Relaxed structures: monolayer Bi2Te3 on V(110)

The learned potential PET-MAD placed the sheet on the contact. DFT then relaxed the sheet and the contact's outer planes.

The sheet on a slab of the contact (Bi12Te18V80), relaxed in r2SCAN+rVV10:
110
Lattice="0 7.5726 0 -13.1162 0 0 0 0 33.0484" pbc="T T F"
V -6.558 0 7.082
V 0 0 7.082
V -9.017 0.947 7.082
V -2.459 0.947 7.082
V -11.477 1.893 7.082
V -4.919 1.893 7.082
V -7.378 2.84 7.082
V -0.82 2.84 7.082
V -9.837 3.786 7.082
V -3.279 3.786 7.082
V -12.296 4.733 7.082
V -5.738 4.733 7.082
V -8.198 5.68 7.082
V -1.639 5.68 7.082
V -10.657 6.626 7.082
V -4.099 6.626 7.082
V -11.067 0.473 9.074
V -4.509 0.473 9.074
V -6.968 1.42 9.074
V -0.41 1.42 9.074
V -9.427 2.366 9.074
V -2.869 2.366 9.074
V -11.887 3.313 9.074
V -5.329 3.313 9.074
V -7.788 4.26 9.074
V -1.23 4.26 9.074
V -10.247 5.206 9.074
V -3.689 5.206 9.074
V -12.706 6.153 9.074
V -6.148 6.153 9.074
V -8.607 7.099 9.074
V -2.049 7.099 9.074
V -6.558 0 11.201
V 0 0 11.201
V -9.017 0.947 11.201
V -2.459 0.947 11.201
V -11.477 1.893 11.201
V -4.919 1.893 11.201
V -7.378 2.84 11.201
V -0.82 2.84 11.201
V -9.837 3.786 11.201
V -3.279 3.786 11.201
V -12.296 4.733 11.201
V -5.738 4.733 11.201
V -8.198 5.68 11.201
V -1.639 5.68 11.201
V -10.657 6.626 11.201
V -4.099 6.626 11.201
V -11.067 0.473 13.301
V -4.509 0.473 13.301
V -6.968 1.42 13.301
V -0.41 1.42 13.301
V -9.427 2.366 13.301
V -2.869 2.366 13.301
V -11.887 3.313 13.301
V -5.329 3.313 13.301
V -7.788 4.26 13.301
V -1.23 4.26 13.301
V -10.247 5.206 13.301
V -3.689 5.206 13.301
V -12.706 6.153 13.301
V -6.148 6.153 13.301
V -8.607 7.099 13.301
V -2.049 7.099 13.301
V -8.954 0.846 15.214
V -6.505 0.09 15.321
V -3.339 3.679 15.276
V -0.008 0.003 15.433
V -11.602 1.94 15.408
V -0.826 3.048 15.436
V -9.832 3.714 15.422
V -5.757 4.639 15.393
V -12.142 4.763 15.361
V -8.243 5.692 15.389
V -1.621 5.747 15.362
V -10.688 6.736 15.409
V -2.352 0.964 15.488
V -4.966 1.886 15.467
V -7.436 2.796 15.469
V -4.075 6.625 15.565
Te -9.789 1.811 17.436
Te -0.348 1.608 17.538
Te -3.067 4.919 17.542
Te -9.995 5.32 17.512
Te -6.545 6.134 17.453
Te -3.809 0.795 17.66
Bi -0.076 5.708 17.737
Bi -5.885 3.081 18
Bi -8.347 3.275 19.855
Bi -7.326 0.42 20.052
Bi -10.35 7.338 20.467
Bi -2.253 7.001 20.642
Te -2.264 2.035 21.926
Te -10.942 2.147 22.023
Te -4.547 5.82 22.012
Te -0.033 5.706 22.064
Te -6.622 2.267 22.258
Te -8.841 5.764 22.408
Bi -0.062 0.832 23.917
Bi -4.368 0.751 23.983
Bi -2.258 4.617 24.134
Bi -8.823 0.861 24.159
Bi -11.003 4.662 24.413
Bi -6.581 4.644 24.538
Te -2.211 7.098 25.748
Te -0.22 3.201 25.85
Te -4.366 3.248 25.902
Te -11.088 7.205 25.897
Te -6.573 7.253 25.926
Te -8.841 3.335 26.043

The sheet on a slab of the contact (Bi12Te18V96), relaxed in r2SCAN+rVV10:
126
Lattice="0 7.5726 0 -13.1162 0 0 0 0 35.2571" pbc="T T F"
V -11.067 0.473 7.097
V -4.509 0.473 7.097
V -6.968 1.42 7.097
V -0.41 1.42 7.097
V -9.427 2.366 7.097
V -2.869 2.366 7.097
V -11.887 3.313 7.097
V -5.329 3.313 7.097
V -7.788 4.26 7.097
V -1.23 4.26 7.097
V -10.247 5.206 7.097
V -3.689 5.206 7.097
V -12.706 6.153 7.097
V -6.148 6.153 7.097
V -8.607 7.099 7.097
V -2.049 7.099 7.097
V -6.558 0 9.095
V 0 0 9.095
V -9.017 0.947 9.095
V -2.459 0.947 9.095
V -11.477 1.893 9.095
V -4.919 1.893 9.095
V -7.378 2.84 9.095
V -0.82 2.84 9.095
V -9.837 3.786 9.095
V -3.279 3.786 9.095
V -12.296 4.733 9.095
V -5.738 4.733 9.095
V -8.198 5.68 9.095
V -1.639 5.68 9.095
V -10.657 6.626 9.095
V -4.099 6.626 9.095
V -11.067 0.473 11.214
V -4.509 0.473 11.214
V -6.968 1.42 11.214
V -0.41 1.42 11.214
V -9.427 2.366 11.214
V -2.869 2.366 11.214
V -11.887 3.313 11.214
V -5.329 3.313 11.214
V -7.788 4.26 11.214
V -1.23 4.26 11.214
V -10.247 5.206 11.214
V -3.689 5.206 11.214
V -12.706 6.153 11.214
V -6.148 6.153 11.214
V -8.607 7.099 11.214
V -2.049 7.099 11.214
V -6.558 0 13.347
V 0 0 13.347
V -9.017 0.947 13.347
V -2.459 0.947 13.347
V -11.477 1.893 13.347
V -4.919 1.893 13.347
V -7.378 2.84 13.347
V -0.82 2.84 13.347
V -9.837 3.786 13.347
V -3.279 3.786 13.347
V -12.296 4.733 13.347
V -5.738 4.733 13.347
V -8.198 5.68 13.347
V -1.639 5.68 13.347
V -10.657 6.626 13.347
V -4.099 6.626 13.347
V -11.067 0.473 15.451
V -4.509 0.473 15.451
V -6.968 1.42 15.451
V -0.41 1.42 15.451
V -9.427 2.366 15.451
V -2.869 2.366 15.451
V -11.887 3.313 15.451
V -5.329 3.313 15.451
V -7.788 4.26 15.451
V -1.23 4.26 15.451
V -10.247 5.206 15.451
V -3.689 5.206 15.451
V -12.706 6.153 15.451
V -6.148 6.153 15.451
V -8.607 7.099 15.451
V -2.049 7.099 15.451
V -11.412 1.788 17.359
V -5.797 4.613 17.422
V -8.963 1.026 17.49
V -1.49 5.713 17.512
V -10.697 6.637 17.544
V -4.094 6.702 17.514
V -0.028 0.108 17.561
V -2.474 0.951 17.59
V -4.816 1.916 17.639
V -7.427 2.828 17.613
V -0.953 2.883 17.559
V -9.89 3.733 17.614
V -3.284 4 17.599
V -12.292 4.651 17.567
V -8.219 5.581 17.552
V -6.534 7.568 17.714
Te -12.259 2.738 19.576
Te -9.017 7.062 19.622
Te -2.808 2.554 19.698
Te -5.548 5.853 19.685
Te -12.46 6.248 19.657
Te -6.278 1.74 19.81
Bi -2.55 6.652 19.887
Bi -8.364 4.004 20.155
Bi -10.843 4.194 22.019
Bi -9.859 1.328 22.211
Bi -12.888 0.687 22.601
Bi -4.794 0.328 22.779
Te -4.81 2.936 24.068
Te -0.371 3.062 24.166
Te -2.574 6.609 24.204
Te -7.091 6.724 24.151
Te -9.17 3.178 24.418
Te -11.39 6.679 24.551
Bi -6.908 1.654 26.129
Bi -2.609 1.733 26.054
Bi -11.381 1.764 26.313
Bi -4.803 5.519 26.269
Bi -0.434 5.566 26.557
Bi -9.134 5.552 26.686
Te -4.76 0.425 27.89
Te -0.526 0.534 28.046
Te -2.769 4.104 27.989
Te -6.913 4.154 28.041
Te -9.121 0.59 28.071
Te -11.391 4.245 28.194
